Relaxed structures: I41md NbP(001) on P63/mmc Ru(10-10)

8 cells of NbP(001) on 8 of Ru(10-10), with [100] along [2-42-3]; the film is strained by +3.5% and +0.1% in the plane and −1.5% along its normal. The learned potential PET-MAD placed the film on the substrate, for up to three pairs of terminations. DFT then relaxed up to 6 Å on each side of the interface, with the rest of the substrate held and the rest of the film rigid, and the same atoms of each slab alone.

The interface (40 Nb, 40 P and 80 Ru atoms), relaxed in r2SCAN+rVV10:
160
Lattice="5.3983 4.2669 0 -10.7966 8.5338 0 0 0 38.4" pbc="T T F"
Ru -2.698 3.196 7.243
Ru 0.001 3.196 7.243
Ru 2.7 3.196 7.243
Ru -8.096 7.463 7.243
Ru -5.397 7.463 7.243
Ru -2.698 7.463 7.243
Ru 0.001 7.463 7.243
Ru -5.397 11.73 7.243
Ru -4.047 5.33 7.905
Ru -1.348 5.33 7.905
Ru 1.352 5.33 7.905
Ru 4.051 5.33 7.905
Ru -9.445 9.597 7.905
Ru -6.746 9.597 7.905
Ru -4.047 9.597 7.905
Ru -1.348 9.597 7.905
Ru -1.35 3.199 9.429
Ru 1.349 3.199 9.429
Ru 4.048 3.199 9.429
Ru -6.749 7.466 9.429
Ru -4.049 7.466 9.429
Ru -1.35 7.466 9.429
Ru 1.349 7.466 9.429
Ru -4.05 11.732 9.429
Ru 0 1.065 10.198
Ru -5.399 5.332 10.198
Ru -2.699 5.332 10.198
Ru 0 5.332 10.198
Ru 2.699 5.332 10.198
Ru -8.098 9.598 10.198
Ru -5.399 9.598 10.198
Ru -2.699 9.598 10.198
Ru -2.7 3.2 11.783
Ru -0.001 3.2 11.783
Ru 2.698 3.2 11.783
Ru -8.098 7.466 11.783
Ru -5.399 7.466 11.783
Ru -2.7 7.466 11.783
Ru -0.001 7.466 11.783
Ru -5.399 11.733 11.783
Ru 1.351 1.069 12.549
Ru -6.747 5.334 12.541
Ru 4.047 5.333 12.547
Ru -4.047 9.601 12.548
Ru -4.051 5.331 12.551
Ru -1.342 5.331 12.553
Ru 1.347 5.331 12.551
Ru -6.757 9.6 12.55
Ru -1.341 3.202 14.112
Ru 4.038 3.194 14.111
Ru -9.434 7.476 14.134
Ru -6.749 7.464 14.145
Ru -4.052 7.463 14.125
Ru -1.343 7.472 14.135
Ru 1.332 7.456 14.139
Ru 1.348 3.2 14.151
Ru -2.705 5.328 14.81
Ru -5.395 9.604 14.817
Ru 0.028 1.06 14.855
Ru -5.381 5.325 14.885
Ru 0.011 5.325 14.899
Ru 2.671 5.338 14.862
Ru -8.116 9.606 14.894
Ru -2.71 9.605 14.866
Ru -2.72 3.206 16.395
Ru 0.047 3.204 16.445
Ru 2.651 3.194 16.447
Ru -5.411 7.483 16.42
Ru -2.691 7.454 16.391
Ru -5.388 11.73 16.396
Ru -8.119 7.462 16.469
Ru 0.022 7.465 16.479
Ru -1.349 1.081 17.021
Ru -1.406 5.268 17.127
Ru -4.056 5.388 17.145
Ru -4.033 9.553 17.101
Ru -1.358 9.597 17.144
Ru -6.7 9.681 17.119
Ru 1.413 5.364 17.349
Ru -9.502 9.54 17.334
Nb -3.391 3.619 19.037
Nb -4.736 11.17 19.046
Nb 1.336 3.131 19.054
Nb -2.673 8.401 19.13
Nb -5.475 6.322 19.187
Nb 4.034 5.23 19.295
Nb -0.693 5.82 19.291
Nb -7.417 8.912 19.254
P -1.016 3.395 20.03
P 1.671 5.526 19.997
P -3.1 6.021 20.026
P -7.838 6.522 20.044
P -5.017 8.732 20.016
P -9.77 9.259 19.995
P -7.116 11.341 20.018
P -0.309 8.212 20.054
Nb 0.011 2.043 21.936
Nb 2.668 4.178 21.937
Nb -2.048 4.704 21.938
Nb -6.079 10.046 21.93
Nb 0.673 6.839 21.953
Nb -4.063 7.375 21.951
Nb -8.792 7.918 21.951
Nb -1.367 9.508 21.962
P -2.367 2.301 22.86
P 0.32 4.442 22.866
P -4.399 4.972 22.873
P -1.7 7.103 22.863
P -6.426 7.648 22.863
P -3.728 9.781 22.872
P -8.441 10.313 22.867
P -5.754 12.448 22.856
Nb -1.025 3.376 24.746
Nb 1.674 5.51 24.746
Nb -3.05 6.043 24.746
Nb -7.773 6.576 24.746
Nb -0.351 8.176 24.746
Nb -5.074 8.71 24.746
Nb -9.798 9.243 24.746
Nb -7.098 11.377 24.746
P 1.337 3.111 25.663
P -3.386 3.644 25.663
P 4.037 5.244 25.663
P -0.687 5.777 25.663
P -5.411 6.311 25.663
P -2.711 8.444 25.663
P -7.435 8.977 25.663
P -4.736 11.111 25.663
Nb -2.372 2.311 27.548
Nb 0.327 4.444 27.548
Nb -4.396 4.978 27.548
Nb -1.697 7.111 27.548
Nb -6.421 7.644 27.548
Nb -3.721 9.778 27.548
Nb -8.445 10.311 27.548
Nb -5.746 12.445 27.548
P -0.01 2.044 28.482
P 2.689 4.177 28.482
P -2.034 4.71 28.482
P 0.665 6.844 28.482
P -4.059 7.377 28.482
P -8.782 7.911 28.482
P -1.359 9.511 28.482
P -6.083 10.044 28.482
Nb 1.342 3.114 30.405
Nb -3.381 3.648 30.405
Nb 4.041 5.248 30.405
Nb -0.682 5.781 30.405
Nb -5.406 6.314 30.405
Nb -2.706 8.448 30.405
Nb -7.43 8.981 30.405
Nb -4.731 11.115 30.405
P -1.023 3.379 31.253
P 1.676 5.513 31.253
P -3.047 6.046 31.253
P -7.771 6.579 31.253
P -0.348 8.18 31.253
P -5.071 8.713 31.253
P -9.795 9.246 31.253
P -7.096 11.38 31.253

The strained slab of I41md NbP(001) alone (40 Nb and 40 P atoms), relaxed in r2SCAN+rVV10:
80
Lattice="5.3983 4.2669 0 -10.7966 8.5338 0 0 0 25.6" pbc="T T F"
Nb 1.341 3.108 6.722
Nb -3.383 3.641 6.721
Nb 4.04 5.241 6.722
Nb -0.684 5.775 6.721
Nb -5.407 6.308 6.722
Nb -2.708 8.441 6.721
Nb -7.431 8.975 6.722
Nb -4.732 11.108 6.721
P -1.021 3.374 7.466
P 1.678 5.508 7.466
P -3.045 6.041 7.466
P -7.769 6.574 7.466
P -0.346 8.175 7.466
P -5.069 8.708 7.466
P -9.793 9.242 7.466
P -7.094 11.375 7.465
Nb -0.009 2.041 9.392
Nb 2.691 4.175 9.392
Nb -2.033 4.708 9.392
Nb 0.666 6.841 9.392
Nb -4.057 7.375 9.392
Nb -8.781 7.908 9.392
Nb -1.358 9.508 9.392
Nb -6.082 10.042 9.392
P -2.37 2.308 10.326
P 0.329 4.441 10.326
P -4.395 4.975 10.326
P -1.695 7.108 10.326
P -6.419 7.641 10.326
P -3.72 9.775 10.326
P -8.443 10.308 10.326
P -5.744 12.442 10.326
Nb -1.021 3.374 12.209
Nb 1.678 5.508 12.209
Nb -3.045 6.041 12.209
Nb -7.768 6.575 12.209
Nb -0.346 8.175 12.209
Nb -5.069 8.708 12.209
Nb -9.793 9.242 12.209
Nb -7.094 11.375 12.209
P 1.342 3.109 13.126
P -3.381 3.642 13.126
P 4.041 5.242 13.126
P -0.682 5.776 13.126
P -5.406 6.309 13.126
P -2.707 8.443 13.126
P -7.43 8.976 13.126
P -4.731 11.109 13.126
Nb -2.367 2.309 15.011
Nb 0.332 4.443 15.011
Nb -4.391 4.976 15.011
Nb -1.692 7.109 15.011
Nb -6.416 7.643 15.011
Nb -3.717 9.776 15.011
Nb -8.44 10.31 15.011
Nb -5.741 12.443 15.011
P -0.005 2.042 15.944
P 2.694 4.176 15.944
P -2.029 4.709 15.944
P 0.67 6.842 15.944
P -4.054 7.376 15.944
P -8.777 7.909 15.944
P -1.355 9.509 15.944
P -6.078 10.043 15.944
Nb 1.347 3.113 17.868
Nb -3.376 3.646 17.868
Nb 4.046 5.246 17.868
Nb -0.677 5.779 17.868
Nb -5.401 6.313 17.868
Nb -2.702 8.446 17.868
Nb -7.425 8.98 17.868
Nb -4.726 11.113 17.868
P -1.018 3.378 18.715
P 1.681 5.511 18.715
P -3.042 6.045 18.715
P -7.766 6.578 18.715
P -0.343 8.178 18.715
P -5.067 8.711 18.715
P -9.79 9.245 18.715
P -7.091 11.378 18.715
